Relaxed structures from a DFT study of C at the Σ11 (332)[1-10] symmetric tilt grain boundary in fcc Cu

They can include metastable forms and reference structures, such as a clean host or a free molecule. Learned potentials proposed many of the starting structures, and made any amorphous part.

A periodic cell (CCu248), relaxed in r2SCAN with the first 40 atoms held:
249
Lattice="10.1135 0 0 5.0567 11.8591 0 0 0 24.1077" pbc="T T T"
Cu 1.264 0.145 0.593
Cu 3.793 0.145 0.593
Cu 6.321 0.145 0.593
Cu 8.849 0.145 0.593
Cu 2.528 2.314 0.646
Cu 5.057 2.314 0.646
Cu 7.585 2.314 0.646
Cu 10.113 2.314 0.646
Cu 3.793 4.415 1.07
Cu 6.321 4.415 1.07
Cu 8.849 4.415 1.07
Cu 11.377 4.415 1.07
Cu 5.057 6.715 1.414
Cu 7.585 6.715 1.414
Cu 10.113 6.715 1.414
Cu 12.641 6.715 1.414
Cu 6.321 8.959 1.498
Cu 8.849 8.959 1.498
Cu 11.377 8.959 1.498
Cu 13.906 8.959 1.498
Cu 3.793 3.03 22.609
Cu 6.321 3.03 22.609
Cu 8.849 3.03 22.609
Cu 11.377 3.03 22.609
Cu 2.528 0.786 22.694
Cu 5.057 0.786 22.694
Cu 7.585 0.786 22.694
Cu 10.113 0.786 22.694
Cu 6.321 10.344 23.037
Cu 8.849 10.344 23.037
Cu 11.377 10.344 23.037
Cu 13.906 10.344 23.037
Cu 3.793 6.074 23.515
Cu 6.321 6.074 23.515
Cu 8.849 6.074 23.515
Cu 11.377 6.074 23.515
Cu 5.057 8.244 23.462
Cu 7.585 8.244 23.462
Cu 10.113 8.244 23.462
Cu 12.641 8.244 23.462
Cu 5.057 10.945 2.362
Cu 7.585 10.945 2.362
Cu 10.113 10.946 2.363
Cu 12.641 10.946 2.362
Cu 1.265 1.305 2.695
Cu 3.793 1.304 2.697
Cu 6.321 1.304 2.697
Cu 8.85 1.305 2.695
Cu 2.529 3.448 2.983
Cu 5.056 3.448 2.982
Cu 7.584 3.448 2.982
Cu 10.113 3.447 2.982
Cu 3.792 5.649 3.293
Cu 6.321 5.648 3.292
Cu 8.848 5.649 3.292
Cu 11.377 5.649 3.293
Cu 5.057 7.879 3.577
Cu 7.586 7.881 3.576
Cu 10.114 7.883 3.576
Cu 12.642 7.881 3.575
Cu 6.321 9.931 4.179
Cu 8.849 9.935 4.184
Cu 11.377 9.935 4.184
Cu 13.905 9.931 4.18
Cu 2.527 0.225 4.613
Cu 5.056 0.225 4.618
Cu 7.585 0.225 4.611
Cu 10.112 0.224 4.61
Cu 1.264 2.406 4.914
Cu 3.794 2.406 4.918
Cu 6.32 2.406 4.917
Cu 8.848 2.406 4.914
Cu 2.529 4.59 5.205
Cu 5.058 4.59 5.205
Cu 7.585 4.59 5.205
Cu 10.114 4.59 5.203
Cu 3.793 6.781 5.513
Cu 6.324 6.781 5.512
Cu 8.852 6.783 5.513
Cu 11.378 6.783 5.514
Cu 5.058 8.892 6.019
Cu 7.588 8.893 6.022
Cu 10.114 8.897 6.024
Cu 12.641 8.893 6.021
Cu 6.323 10.998 6.528
Cu 8.849 11.003 6.539
Cu 11.38 11.002 6.538
Cu 13.905 10.998 6.528
Cu 2.532 1.336 6.836
Cu 5.059 1.339 6.847
Cu 7.587 1.336 6.835
Cu 10.116 1.333 6.831
Cu 3.797 3.524 7.129
Cu 6.324 3.524 7.128
Cu 8.851 3.523 7.121
Cu 11.383 3.523 7.123
Cu 2.529 5.702 7.434
Cu 5.06 5.703 7.43
Cu 7.591 5.701 7.433
Cu 10.116 5.699 7.431
Cu 3.793 7.852 7.854
Cu 6.324 7.852 7.854
Cu 8.853 7.853 7.859
Cu 11.377 7.852 7.859
Cu 5.057 9.896 8.468
Cu 7.586 9.899 8.482
Cu 10.114 9.903 8.484
Cu 12.642 9.898 8.482
Cu 1.268 0.273 8.748
Cu 8.848 0.271 8.746
Cu 3.794 0.277 8.759
Cu 6.323 0.277 8.759
Cu 10.117 2.485 9.032
Cu 2.537 2.481 9.056
Cu 5.061 2.489 9.064
Cu 7.585 2.481 9.054
Cu 6.322 4.633 9.35
Cu 3.795 4.634 9.351
Cu 8.852 4.622 9.352
Cu 11.378 4.623 9.353
Cu 7.588 6.848 9.678
Cu 10.115 6.842 9.678
Cu 12.642 6.85 9.679
Cu 5.058 6.851 9.674
Cu 3.79 8.818 10.581
Cu 6.323 8.816 10.581
Cu 8.85 8.818 10.575
Cu 11.376 8.817 10.576
Cu 5.059 11.029 10.623
Cu 7.59 11.068 10.643
Cu 10.115 11.069 10.643
Cu 12.641 11.066 10.643
Cu 1.286 1.528 10.947
Cu 8.841 1.525 10.944
Cu 3.804 1.518 10.976
Cu 6.322 1.518 10.977
Cu 2.559 3.643 11.386
Cu 5.059 3.63 11.406
Cu 7.561 3.643 11.386
Cu 10.115 3.621 11.405
Cu 3.797 5.814 11.456
Cu 6.321 5.814 11.455
Cu 8.856 5.792 11.454
Cu 11.377 5.791 11.455
C 10.121 1.61 12.539
Cu 8.856 11.722 12.648
Cu 11.373 11.722 12.649
Cu 6.329 11.751 12.65
Cu 10.114 9.548 12.703
Cu 5.056 9.557 12.715
Cu 7.577 9.573 12.712
Cu 12.651 9.573 12.71
Cu 13.901 11.752 12.65
Cu 3.789 7.456 13.132
Cu 6.319 7.456 13.13
Cu 8.84 7.457 13.114
Cu 11.382 7.456 13.115
Cu 1.283 2.894 13.533
Cu 8.833 2.888 13.536
Cu 2.529 5.145 13.46
Cu 7.588 5.143 13.458
Cu 5.059 5.163 13.462
Cu 10.115 5.169 13.471
Cu 3.803 2.917 13.556
Cu 6.316 2.916 13.557
Cu 5.057 0.926 14.423
Cu 2.56 0.908 14.455
Cu 7.554 0.908 14.455
Cu 10.114 0.911 14.47
Cu 6.323 10.555 14.755
Cu 8.85 10.555 14.752
Cu 11.375 10.554 14.753
Cu 13.901 10.554 14.755
Cu 5.056 8.411 15.049
Cu 7.585 8.41 15.044
Cu 10.112 8.41 15.034
Cu 12.639 8.409 15.044
Cu 8.848 6.211 15.348
Cu 11.378 6.209 15.349
Cu 3.792 6.212 15.352
Cu 6.321 6.211 15.352
Cu 2.521 3.971 15.617
Cu 5.057 3.989 15.635
Cu 7.593 3.97 15.614
Cu 10.114 3.975 15.635
Cu 1.27 1.924 16.273
Cu 3.797 1.937 16.257
Cu 6.317 1.937 16.256
Cu 8.845 1.925 16.271
Cu 5.056 11.632 16.677
Cu 7.585 11.63 16.68
Cu 10.114 11.636 16.67
Cu 12.643 11.63 16.681
Cu 13.906 9.449 16.977
Cu 6.323 9.45 16.978
Cu 8.852 9.452 16.974
Cu 11.378 9.452 16.974
Cu 5.057 7.268 17.27
Cu 7.586 7.267 17.266
Cu 10.114 7.268 17.264
Cu 12.641 7.266 17.267
Cu 3.79 5.074 17.571
Cu 6.326 5.075 17.57
Cu 8.85 5.074 17.571
Cu 11.379 5.073 17.572
Cu 2.531 2.97 18.096
Cu 5.057 2.972 18.092
Cu 7.583 2.971 18.093
Cu 10.114 2.97 18.096
Cu 1.265 0.853 18.604
Cu 3.792 0.855 18.594
Cu 6.32 0.855 18.593
Cu 8.848 0.855 18.603
Cu 5.058 10.518 18.901
Cu 7.586 10.519 18.901
Cu 10.114 10.52 18.897
Cu 12.644 10.519 18.9
Cu 3.792 8.335 19.189
Cu 6.321 8.335 19.19
Cu 8.85 8.337 19.188
Cu 11.377 8.337 19.189
Cu 5.057 6.153 19.492
Cu 7.586 6.156 19.494
Cu 10.113 6.156 19.493
Cu 12.641 6.155 19.495
Cu 3.794 4.007 19.93
Cu 6.321 4.008 19.929
Cu 8.849 4.008 19.929
Cu 11.378 4.008 19.93
Cu 2.529 1.953 20.536
Cu 5.057 1.953 20.532
Cu 7.584 1.954 20.535
Cu 10.113 1.954 20.535
Cu 6.321 11.576 20.817
Cu 8.85 11.579 20.813
Cu 11.378 11.579 20.812
Cu 13.907 11.577 20.816
Cu 5.057 9.375 21.124
Cu 7.585 9.378 21.122
Cu 10.113 9.379 21.122
Cu 12.642 9.379 21.124
Cu 3.792 7.234 21.41
Cu 6.321 7.234 21.41
Cu 8.849 7.236 21.411
Cu 11.377 7.236 21.411
Cu 2.529 5.017 21.748
Cu 5.057 5.017 21.749
Cu 7.585 5.018 21.748
Cu 10.114 5.018 21.748

A periodic cell (CCu248), relaxed in r2SCAN with the first 40 atoms held:
249
Lattice="10.1135 0 0 5.0567 11.8591 0 0 0 24.1077" pbc="T T T"
Cu 1.264 0.145 0.593
Cu 3.793 0.145 0.593
Cu 6.321 0.145 0.593
Cu 8.849 0.145 0.593
Cu 2.528 2.314 0.646
Cu 5.057 2.314 0.646
Cu 7.585 2.314 0.646
Cu 10.113 2.314 0.646
Cu 3.793 4.415 1.07
Cu 6.321 4.415 1.07
Cu 8.849 4.415 1.07
Cu 11.377 4.415 1.07
Cu 5.057 6.715 1.414
Cu 7.585 6.715 1.414
Cu 10.113 6.715 1.414
Cu 12.641 6.715 1.414
Cu 6.321 8.959 1.498
Cu 8.849 8.959 1.498
Cu 11.377 8.959 1.498
Cu 13.906 8.959 1.498
Cu 3.793 3.03 22.609
Cu 6.321 3.03 22.609
Cu 8.849 3.03 22.609
Cu 11.377 3.03 22.609
Cu 2.528 0.786 22.694
Cu 5.057 0.786 22.694
Cu 7.585 0.786 22.694
Cu 10.113 0.786 22.694
Cu 6.321 10.344 23.037
Cu 8.849 10.344 23.037
Cu 11.377 10.344 23.037
Cu 13.906 10.344 23.037
Cu 3.793 6.074 23.515
Cu 6.321 6.074 23.515
Cu 8.849 6.074 23.515
Cu 11.377 6.074 23.515
Cu 5.057 8.244 23.462
Cu 7.585 8.244 23.462
Cu 10.113 8.244 23.462
Cu 12.641 8.244 23.462
Cu 5.056 10.945 2.36
Cu 7.583 10.946 2.355
Cu 10.114 10.946 2.352
Cu 12.644 10.945 2.357
Cu 1.261 1.312 2.686
Cu 3.792 1.312 2.688
Cu 6.323 1.313 2.688
Cu 8.854 1.312 2.687
Cu 2.53 3.451 2.983
Cu 5.057 3.453 2.987
Cu 7.585 3.451 2.983
Cu 10.114 3.453 2.98
Cu 3.792 5.649 3.3
Cu 6.322 5.649 3.3
Cu 8.847 5.648 3.296
Cu 11.379 5.648 3.296
Cu 5.059 7.876 3.585
Cu 7.584 7.874 3.579
Cu 10.114 7.873 3.583
Cu 12.646 7.874 3.581
Cu 6.32 9.93 4.18
Cu 8.844 9.931 4.165
Cu 11.381 9.93 4.167
Cu 13.906 9.928 4.182
Cu 2.517 0.237 4.586
Cu 5.056 0.233 4.583
Cu 7.595 0.237 4.588
Cu 10.112 0.226 4.603
Cu 1.261 2.409 4.909
Cu 3.791 2.405 4.916
Cu 6.319 2.405 4.917
Cu 8.85 2.408 4.909
Cu 2.528 4.585 5.211
Cu 5.055 4.588 5.217
Cu 7.582 4.584 5.212
Cu 10.112 4.585 5.204
Cu 3.795 6.776 5.529
Cu 6.32 6.775 5.53
Cu 8.846 6.775 5.527
Cu 11.38 6.776 5.526
Cu 5.057 8.887 6.027
Cu 7.586 8.887 6.024
Cu 10.113 8.899 5.993
Cu 12.641 8.886 6.027
Cu 6.314 11 6.518
Cu 8.823 11.039 6.466
Cu 11.402 11.038 6.467
Cu 13.911 11 6.52
Cu 2.517 1.338 6.828
Cu 5.055 1.331 6.834
Cu 7.595 1.34 6.829
Cu 10.112 1.329 6.829
Cu 3.793 3.509 7.137
Cu 6.32 3.509 7.137
Cu 8.847 3.505 7.131
Cu 11.379 3.505 7.13
Cu 2.526 5.687 7.445
Cu 7.586 5.684 7.447
Cu 10.114 5.654 7.426
Cu 5.056 5.686 7.451
Cu 3.791 7.841 7.871
Cu 6.322 7.84 7.871
Cu 8.846 7.843 7.877
Cu 11.379 7.848 7.879
Cu 10.112 10.079 8.314
Cu 5.055 9.891 8.478
Cu 7.564 9.923 8.455
Cu 12.66 9.924 8.456
Cu 1.26 0.264 8.749
Cu 3.776 0.299 8.746
Cu 6.335 0.299 8.745
Cu 8.851 0.264 8.75
Cu 10.114 2.443 9.057
Cu 2.532 2.458 9.066
Cu 5.058 2.472 9.073
Cu 7.583 2.458 9.066
C 10.11 8.479 9.303
Cu 3.795 4.598 9.368
Cu 6.318 4.598 9.367
Cu 8.836 4.557 9.374
Cu 11.39 4.556 9.374
Cu 10.113 6.634 9.709
Cu 5.056 6.824 9.699
Cu 7.559 6.792 9.704
Cu 12.666 6.792 9.702
Cu 3.798 8.813 10.574
Cu 6.312 8.813 10.574
Cu 10.114 11.044 10.629
Cu 5.059 11.061 10.641
Cu 7.579 11.054 10.643
Cu 12.651 11.058 10.642
Cu 8.808 8.752 10.726
Cu 11.416 8.751 10.725
Cu 1.268 1.498 10.977
Cu 3.799 1.482 10.978
Cu 6.322 1.481 10.978
Cu 8.855 1.498 10.977
Cu 2.545 3.574 11.428
Cu 5.058 3.579 11.429
Cu 7.571 3.573 11.429
Cu 10.115 3.589 11.421
Cu 8.822 5.723 11.499
Cu 11.405 5.723 11.499
Cu 3.803 5.751 11.478
Cu 6.311 5.75 11.478
Cu 8.848 11.694 12.645
Cu 11.379 11.693 12.646
Cu 5.055 9.543 12.717
Cu 7.57 9.543 12.734
Cu 12.654 9.544 12.737
Cu 6.316 11.712 12.651
Cu 13.91 11.712 12.65
Cu 10.112 9.551 12.78
Cu 3.789 7.434 13.121
Cu 6.319 7.434 13.119
Cu 8.845 7.43 13.136
Cu 11.378 7.429 13.137
Cu 2.536 5.132 13.494
Cu 5.056 5.134 13.486
Cu 7.575 5.132 13.493
Cu 10.113 5.135 13.492
Cu 1.266 2.897 13.568
Cu 3.796 2.895 13.581
Cu 6.321 2.895 13.581
Cu 8.851 2.897 13.568
Cu 2.529 0.905 14.418
Cu 5.057 0.899 14.417
Cu 7.585 0.904 14.418
Cu 10.113 0.911 14.425
Cu 6.319 10.554 14.762
Cu 8.845 10.555 14.773
Cu 11.38 10.555 14.775
Cu 13.905 10.555 14.763
Cu 5.056 8.406 15.037
Cu 7.582 8.405 15.05
Cu 10.113 8.4 15.061
Cu 12.643 8.404 15.052
Cu 3.791 6.209 15.364
Cu 6.319 6.21 15.362
Cu 8.848 6.205 15.365
Cu 11.377 6.204 15.367
Cu 2.53 3.975 15.653
Cu 5.058 3.979 15.652
Cu 7.587 3.975 15.652
Cu 10.115 3.972 15.65
Cu 1.267 1.919 16.243
Cu 3.794 1.919 16.24
Cu 6.321 1.919 16.241
Cu 8.848 1.919 16.243
Cu 5.057 11.63 16.676
Cu 7.585 11.632 16.679
Cu 10.114 11.632 16.68
Cu 12.643 11.632 16.68
Cu 6.32 9.449 16.979
Cu 8.85 9.449 16.985
Cu 11.38 9.449 16.986
Cu 13.909 9.449 16.979
Cu 5.056 7.269 17.272
Cu 7.585 7.268 17.274
Cu 10.113 7.265 17.279
Cu 12.64 7.267 17.276
Cu 3.793 5.076 17.586
Cu 6.322 5.076 17.585
Cu 8.851 5.073 17.586
Cu 11.379 5.074 17.587
Cu 2.529 2.961 18.086
Cu 5.057 2.962 18.085
Cu 7.584 2.962 18.085
Cu 10.114 2.96 18.085
Cu 1.262 0.853 18.594
Cu 3.792 0.854 18.595
Cu 6.319 0.854 18.595
Cu 8.849 0.853 18.593
Cu 5.056 10.519 18.902
Cu 7.583 10.518 18.902
Cu 10.114 10.519 18.904
Cu 12.643 10.519 18.902
Cu 3.79 8.337 19.193
Cu 6.32 8.336 19.193
Cu 8.848 8.336 19.196
Cu 11.376 8.336 19.196
Cu 5.056 6.157 19.501
Cu 7.585 6.156 19.5
Cu 10.113 6.155 19.503
Cu 12.641 6.157 19.502
Cu 3.792 4.003 19.927
Cu 6.32 4.003 19.927
Cu 8.849 4.002 19.927
Cu 11.377 4.002 19.927
Cu 2.528 1.951 20.532
Cu 5.056 1.952 20.535
Cu 7.585 1.951 20.532
Cu 10.113 1.952 20.533
Cu 6.321 11.579 20.814
Cu 8.85 11.578 20.814
Cu 11.379 11.579 20.814
Cu 13.907 11.579 20.814
Cu 5.057 9.378 21.124
Cu 7.585 9.378 21.126
Cu 10.113 9.379 21.126
Cu 12.642 9.379 21.125
Cu 3.793 7.236 21.414
Cu 6.322 7.236 21.414
Cu 8.85 7.235 21.415
Cu 11.378 7.236 21.415
Cu 2.529 5.016 21.747
Cu 5.057 5.016 21.748
Cu 7.585 5.016 21.747
Cu 10.114 5.014 21.748

A periodic cell (CCu248), relaxed in r2SCAN with the first 40 atoms held:
249
Lattice="10.1135 0 0 5.0567 11.8591 0 0 0 24.1077" pbc="T T T"
Cu 1.264 0.145 0.593
Cu 3.793 0.145 0.593
Cu 6.321 0.145 0.593
Cu 8.849 0.145 0.593
Cu 2.528 2.314 0.646
Cu 5.057 2.314 0.646
Cu 7.585 2.314 0.646
Cu 10.113 2.314 0.646
Cu 3.793 4.415 1.07
Cu 6.321 4.415 1.07
Cu 8.849 4.415 1.07
Cu 11.377 4.415 1.07
Cu 5.057 6.715 1.414
Cu 7.585 6.715 1.414
Cu 10.113 6.715 1.414
Cu 12.641 6.715 1.414
Cu 6.321 8.959 1.498
Cu 8.849 8.959 1.498
Cu 11.377 8.959 1.498
Cu 13.906 8.959 1.498
Cu 3.793 3.03 22.609
Cu 6.321 3.03 22.609
Cu 8.849 3.03 22.609
Cu 11.377 3.03 22.609
Cu 2.528 0.786 22.694
Cu 5.057 0.786 22.694
Cu 7.585 0.786 22.694
Cu 10.113 0.786 22.694
Cu 6.321 10.344 23.037
Cu 8.849 10.344 23.037
Cu 11.377 10.344 23.037
Cu 13.906 10.344 23.037
Cu 3.793 6.074 23.515
Cu 6.321 6.074 23.515
Cu 8.849 6.074 23.515
Cu 11.377 6.074 23.515
Cu 5.057 8.244 23.462
Cu 7.585 8.244 23.462
Cu 10.113 8.244 23.462
Cu 12.641 8.244 23.462
Cu 5.057 10.946 2.36
Cu 7.584 10.947 2.359
Cu 10.112 10.947 2.355
Cu 12.643 10.946 2.356
Cu 1.266 1.311 2.69
Cu 3.792 1.312 2.688
Cu 6.321 1.313 2.688
Cu 8.852 1.312 2.689
Cu 2.529 3.453 2.978
Cu 5.057 3.456 2.981
Cu 7.585 3.456 2.981
Cu 10.113 3.453 2.977
Cu 3.793 5.657 3.295
Cu 6.322 5.654 3.295
Cu 8.849 5.656 3.294
Cu 11.378 5.652 3.293
Cu 5.058 7.885 3.576
Cu 7.584 7.886 3.575
Cu 10.113 7.884 3.573
Cu 12.642 7.884 3.575
Cu 6.32 9.938 4.183
Cu 8.848 9.938 4.175
Cu 11.377 9.936 4.17
Cu 13.906 9.937 4.178
Cu 2.526 0.235 4.601
Cu 5.055 0.237 4.592
Cu 7.587 0.236 4.592
Cu 10.116 0.235 4.602
Cu 1.264 2.417 4.906
Cu 3.793 2.416 4.906
Cu 6.321 2.418 4.908
Cu 8.848 2.416 4.907
Cu 2.53 4.595 5.197
Cu 5.057 4.601 5.206
Cu 7.585 4.6 5.207
Cu 10.112 4.595 5.198
Cu 3.794 6.793 5.518
Cu 6.322 6.792 5.517
Cu 8.849 6.792 5.516
Cu 11.378 6.789 5.513
Cu 5.057 8.903 6.026
Cu 7.586 8.903 6.024
Cu 10.113 8.9 6.014
Cu 12.641 8.901 6.017
Cu 6.321 11.017 6.527
Cu 8.843 11.022 6.506
Cu 11.377 11.021 6.49
Cu 13.912 11.021 6.507
Cu 5.056 1.349 6.819
Cu 7.589 1.349 6.82
Cu 2.526 1.355 6.823
Cu 10.118 1.354 6.824
Cu 3.795 3.528 7.122
Cu 6.322 3.531 7.124
Cu 8.849 3.527 7.123
Cu 11.378 3.533 7.118
Cu 2.531 5.701 7.418
Cu 5.057 5.712 7.435
Cu 7.585 5.711 7.435
Cu 10.111 5.7 7.417
Cu 3.793 7.867 7.869
Cu 6.322 7.867 7.868
Cu 8.848 7.866 7.869
Cu 11.377 7.858 7.86
Cu 10.1 9.943 8.407
Cu 12.653 9.943 8.407
Cu 5.058 9.926 8.469
Cu 7.582 9.928 8.468
Cu 1.265 0.3 8.743
Cu 3.774 0.305 8.73
Cu 6.323 0.305 8.714
Cu 8.87 0.304 8.731
Cu 5.051 2.485 9.049
Cu 7.59 2.486 9.049
Cu 2.521 2.493 9.056
Cu 10.119 2.494 9.056
Cu 3.794 4.623 9.348
Cu 6.319 4.625 9.349
Cu 8.844 4.623 9.347
Cu 11.376 4.625 9.346
Cu 5.059 6.837 9.684
Cu 7.58 6.836 9.684
Cu 10.099 6.8 9.658
Cu 12.652 6.802 9.659
Cu 11.374 8.775 10.337
Cu 3.816 8.822 10.522
Cu 6.319 8.833 10.548
Cu 8.822 8.82 10.522
Cu 5.078 11.088 10.638
Cu 7.569 11.089 10.638
Cu 10.049 11.139 10.584
Cu 12.713 11.138 10.583
Cu 1.263 1.526 10.987
Cu 3.78 1.531 10.976
Cu 8.861 1.532 10.978
Cu 6.321 1.562 10.958
Cu 2.523 3.631 11.392
Cu 5.048 3.629 11.388
Cu 7.591 3.629 11.389
Cu 10.117 3.631 11.392
Cu 3.791 5.795 11.462
Cu 6.32 5.786 11.461
Cu 8.848 5.795 11.462
Cu 11.375 5.804 11.458
C 11.381 10.195 11.605
Cu 5.073 9.532 12.704
Cu 7.573 9.534 12.705
Cu 6.326 11.725 12.66
Cu 8.822 11.737 12.665
Cu 13.943 11.738 12.667
Cu 11.383 11.811 12.682
Cu 10.052 9.493 12.789
Cu 12.707 9.489 12.788
Cu 6.323 7.425 13.136
Cu 3.818 7.402 13.168
Cu 8.828 7.403 13.169
Cu 11.379 7.382 13.204
Cu 6.322 2.834 13.49
Cu 1.266 2.885 13.526
Cu 3.79 2.874 13.517
Cu 8.854 2.871 13.514
Cu 2.53 5.125 13.466
Cu 5.061 5.109 13.464
Cu 7.581 5.109 13.465
Cu 10.111 5.125 13.466
Cu 2.525 0.92 14.448
Cu 10.121 0.921 14.45
Cu 5.045 0.92 14.459
Cu 7.601 0.921 14.461
Cu 6.321 10.555 14.761
Cu 8.838 10.553 14.775
Cu 11.377 10.561 14.792
Cu 13.917 10.553 14.777
Cu 5.062 8.405 15.048
Cu 7.582 8.406 15.049
Cu 10.106 8.392 15.079
Cu 12.651 8.39 15.079
Cu 6.321 6.191 15.347
Cu 3.796 6.176 15.367
Cu 8.846 6.176 15.367
Cu 11.377 6.171 15.379
Cu 2.532 3.945 15.624
Cu 5.063 3.942 15.62
Cu 7.583 3.942 15.621
Cu 10.113 3.945 15.624
Cu 1.267 1.913 16.274
Cu 3.791 1.915 16.276
Cu 6.322 1.906 16.277
Cu 8.854 1.913 16.279
Cu 5.061 11.621 16.689
Cu 7.584 11.622 16.687
Cu 10.112 11.617 16.692
Cu 12.647 11.617 16.694
Cu 6.322 9.442 16.979
Cu 8.849 9.44 16.991
Cu 11.38 9.437 16.995
Cu 13.91 9.438 16.992
Cu 10.114 7.247 17.282
Cu 12.643 7.246 17.283
Cu 5.056 7.254 17.266
Cu 7.587 7.254 17.266
Cu 11.38 5.048 17.582
Cu 3.795 5.052 17.578
Cu 6.324 5.06 17.568
Cu 8.851 5.052 17.577
Cu 2.529 2.954 18.105
Cu 5.058 2.956 18.099
Cu 7.585 2.956 18.101
Cu 10.116 2.954 18.106
Cu 1.265 0.842 18.608
Cu 3.793 0.841 18.605
Cu 6.322 0.842 18.606
Cu 8.851 0.841 18.607
Cu 5.059 10.508 18.908
Cu 7.585 10.507 18.907
Cu 10.114 10.508 18.912
Cu 12.643 10.507 18.913
Cu 3.791 8.324 19.196
Cu 6.319 8.324 19.189
Cu 8.849 8.324 19.194
Cu 11.377 8.324 19.199
Cu 5.056 6.146 19.493
Cu 7.585 6.145 19.492
Cu 10.114 6.142 19.5
Cu 12.642 6.141 19.5
Cu 3.793 3.998 19.936
Cu 6.321 4.001 19.933
Cu 8.849 3.998 19.936
Cu 11.378 3.998 19.94
Cu 2.529 1.946 20.538
Cu 5.058 1.946 20.537
Cu 7.585 1.946 20.536
Cu 10.113 1.945 20.538
Cu 6.322 11.57 20.819
Cu 8.85 11.57 20.819
Cu 11.379 11.572 20.82
Cu 13.908 11.572 20.82
Cu 5.057 9.37 21.127
Cu 7.585 9.37 21.126
Cu 10.113 9.37 21.129
Cu 12.642 9.37 21.13
Cu 3.793 7.229 21.412
Cu 6.322 7.228 21.41
Cu 8.85 7.229 21.411
Cu 11.379 7.228 21.413
Cu 5.057 5.015 21.75
Cu 7.585 5.015 21.75
Cu 2.53 5.014 21.753
Cu 10.113 5.014 21.753
